Relaxed structures from a DFT study of these cases:
- bis(ethylbenzene)molybdenum adsorbed on bare Pt(111)
- the reaction Mo(PhEt)2 → Mo(PhEt)* + PhEt* (Mo(PhEt)2 = bis(ethylbenzene)molybdenum) on bare Pt(111)
- the reaction Mo(PhEt)2 → C16H19Mo* + H* (by C-H scission; Mo(PhEt)2 = bis(ethylbenzene)molybdenum) on bare Pt(111)

They can include metastable forms and reference structures, such as a clean host or a free molecule. Learned potentials proposed many of the starting structures, and made any amorphous part.

A slab (C16H20MoPt64), relaxed in r2SCAN+rVV10 with the first 32 atoms held:
101
Lattice="11.1024 0 0 -5.5512 9.615 0 0 0 30" pbc="T T F"
Pt 0 1.602 6
Pt 2.776 1.602 6
Pt 5.551 1.602 6
Pt 8.327 1.602 6
Pt -1.388 4.006 6
Pt 1.388 4.006 6
Pt 4.163 4.006 6
Pt 6.939 4.006 6
Pt -2.776 6.41 6
Pt 0 6.41 6
Pt 2.776 6.41 6
Pt 5.551 6.41 6
Pt -4.163 8.814 6
Pt -1.388 8.814 6
Pt 1.388 8.814 6
Pt 4.163 8.814 6
Pt 1.388 0.801 8.266
Pt 4.163 0.801 8.266
Pt 6.939 0.801 8.266
Pt 9.715 0.801 8.266
Pt 0 3.205 8.266
Pt 2.776 3.205 8.266
Pt 5.551 3.205 8.266
Pt 8.327 3.205 8.266
Pt -1.388 5.609 8.266
Pt 1.388 5.609 8.266
Pt 4.163 5.609 8.266
Pt 6.939 5.609 8.266
Pt -2.776 8.012 8.266
Pt 0 8.012 8.266
Pt 2.776 8.012 8.266
Pt 5.551 8.012 8.266
Pt 2.772 0.001 10.529
Pt -1.385 2.404 10.504
Pt 1.387 2.399 10.525
Pt 6.946 2.402 10.517
Pt -2.777 4.809 10.506
Pt 0.002 4.808 10.508
Pt 2.775 4.813 10.519
Pt 5.55 4.814 10.521
Pt -4.161 7.214 10.507
Pt -1.39 7.212 10.511
Pt 1.382 7.211 10.506
Pt 4.165 7.216 10.522
Pt 0.005 9.611 10.521
Pt 2.78 9.61 10.523
Pt 5.549 9.612 10.522
Pt 4.163 2.402 10.581
Pt 2.617 1.516 12.822
Pt 5.714 1.506 12.785
Pt -0.051 1.602 12.826
Pt 8.379 1.6 12.827
Pt -1.39 4.015 12.792
Pt 1.363 4.02 12.808
Pt 6.957 4.019 12.808
Pt 4.159 4.191 12.792
Pt -2.776 6.41 12.804
Pt -0.009 6.409 12.815
Pt 2.746 6.458 12.817
Pt 5.576 6.456 12.831
Pt -4.189 8.771 12.834
Pt -1.388 8.789 12.813
Pt 1.414 8.767 12.833
Pt 4.165 8.815 12.834
Mo 4.183 2.408 14.452
H -1.483 3.803 15.142
H 2.45 5.779 15.398
H -0.428 6.235 15.424
H 4.981 5.732 15.605
H -2.877 5.777 15.617
H 10.033 1.497 15.868
H -2.515 7.467 15.904
H 6.518 1.245 16.122
C -1.016 3.624 16.115
H 6.449 3.731 16.102
C 5.531 3.171 16.242
C 5.573 1.757 16.251
C 2.974 6.063 16.319
C -2.372 6.461 16.308
H 3.105 7.146 16.29
H -1.154 9.555 16.292
C 4.375 1.02 16.359
H 2.208 1.152 16.442
C 3.139 1.702 16.427
C 3.109 3.12 16.443
C 4.302 3.875 16.366
C 4.326 5.379 16.412
C -0.887 6.116 16.42
C -0.792 2.317 16.526
H 2.148 3.62 16.463
C -0.646 4.714 16.906
H -0.383 6.825 17.085
H 2.329 5.817 17.166
H 4.826 5.658 17.349
H -2.87 6.395 17.28
C -0.207 2.074 17.766
H -0.034 1.057 18.099
C -0.061 4.453 18.146
C 0.154 3.146 18.575
H 0.227 5.284 18.783
H 0.61 2.966 19.542

A slab (C16H20MoPt64), relaxed in r2SCAN+rVV10 with the first 32 atoms held:
101
Lattice="11.1024 0 0 -5.5512 9.615 0 0 0 30" pbc="T T F"
Pt 0 1.602 6
Pt 2.776 1.602 6
Pt 5.551 1.602 6
Pt 8.327 1.602 6
Pt -1.388 4.006 6
Pt 1.388 4.006 6
Pt 4.163 4.006 6
Pt 6.939 4.006 6
Pt -2.776 6.41 6
Pt 0 6.41 6
Pt 2.776 6.41 6
Pt 5.551 6.41 6
Pt -4.163 8.814 6
Pt -1.388 8.814 6
Pt 1.388 8.814 6
Pt 4.163 8.814 6
Pt 1.388 0.801 8.266
Pt 4.163 0.801 8.266
Pt 6.939 0.801 8.266
Pt 9.715 0.801 8.266
Pt 0 3.205 8.266
Pt 2.776 3.205 8.266
Pt 5.551 3.205 8.266
Pt 8.327 3.205 8.266
Pt -1.388 5.609 8.266
Pt 1.388 5.609 8.266
Pt 4.163 5.609 8.266
Pt 6.939 5.609 8.266
Pt -2.776 8.012 8.266
Pt 0 8.012 8.266
Pt 2.776 8.012 8.266
Pt 5.551 8.012 8.266
Pt 0.01 0.003 10.49
Pt -1.359 2.448 10.51
Pt 1.413 2.408 10.49
Pt 4.199 2.375 10.545
Pt 6.934 2.377 10.498
Pt -2.744 4.827 10.523
Pt 0.02 4.841 10.545
Pt 2.785 4.823 10.492
Pt 5.557 4.812 10.477
Pt -4.118 7.197 10.542
Pt 4.172 7.217 10.492
Pt -2.751 9.604 10.516
Pt 2.756 9.593 10.521
Pt -1.382 7.206 10.596
Pt 1.378 7.248 10.583
Pt -0.008 9.592 10.594
Pt 8.429 1.629 12.697
Pt 6.93 3.981 12.694
Pt 0.045 1.598 12.793
Pt 2.771 1.601 12.792
Pt 1.466 3.977 12.782
Pt 4.19 4.006 12.763
Pt 2.845 6.41 12.807
Pt 5.562 6.415 12.768
Pt -4.149 8.815 12.784
Pt 4.217 8.805 12.774
Pt 5.582 1.587 12.943
Pt -1.338 4.025 12.903
Pt 0.126 6.359 12.897
Pt -1.436 8.836 12.932
Pt -2.765 6.368 13.014
Pt 1.412 8.839 13.057
C 7.142 0.18 14.935
H 8.18 0.537 14.908
C -1.629 4.549 14.898
H 7.331 4.952 14.943
C -2.804 5.471 14.937
C 6.144 1.296 14.991
H 3.307 2.143 15.044
Mo -0.595 7.626 15.003
H 6.604 2.278 15.139
H 6.369 7.137 15.191
H -1.826 3.559 15.333
H 5.027 3.895 15.318
H 0.527 4.665 15.346
C -0.42 5.173 15.497
H -3.541 9.318 15.626
C 4.979 1.09 15.834
C 1.416 8.641 15.809
C -2.803 6.588 15.878
H 2.251 7.952 15.889
C 3.918 2.137 15.968
C -4.122 7.288 16.089
C 4.459 3.549 16.188
H 3.63 4.247 16.318
C -4.08 8.775 16.408
H -5.096 9.174 16.444
C -0.555 5.984 16.625
C -0.654 9.586 16.646
H 3.244 1.856 16.781
C -1.755 6.727 16.8
C 0.395 8.627 16.767
H 6.474 6.75 16.903
H 5.101 3.598 17.072
H 0.256 6.07 17.336
H -1.484 9.529 17.339
H -3.609 8.981 17.372
H -1.878 7.368 17.664
H 0.466 8.027 17.663
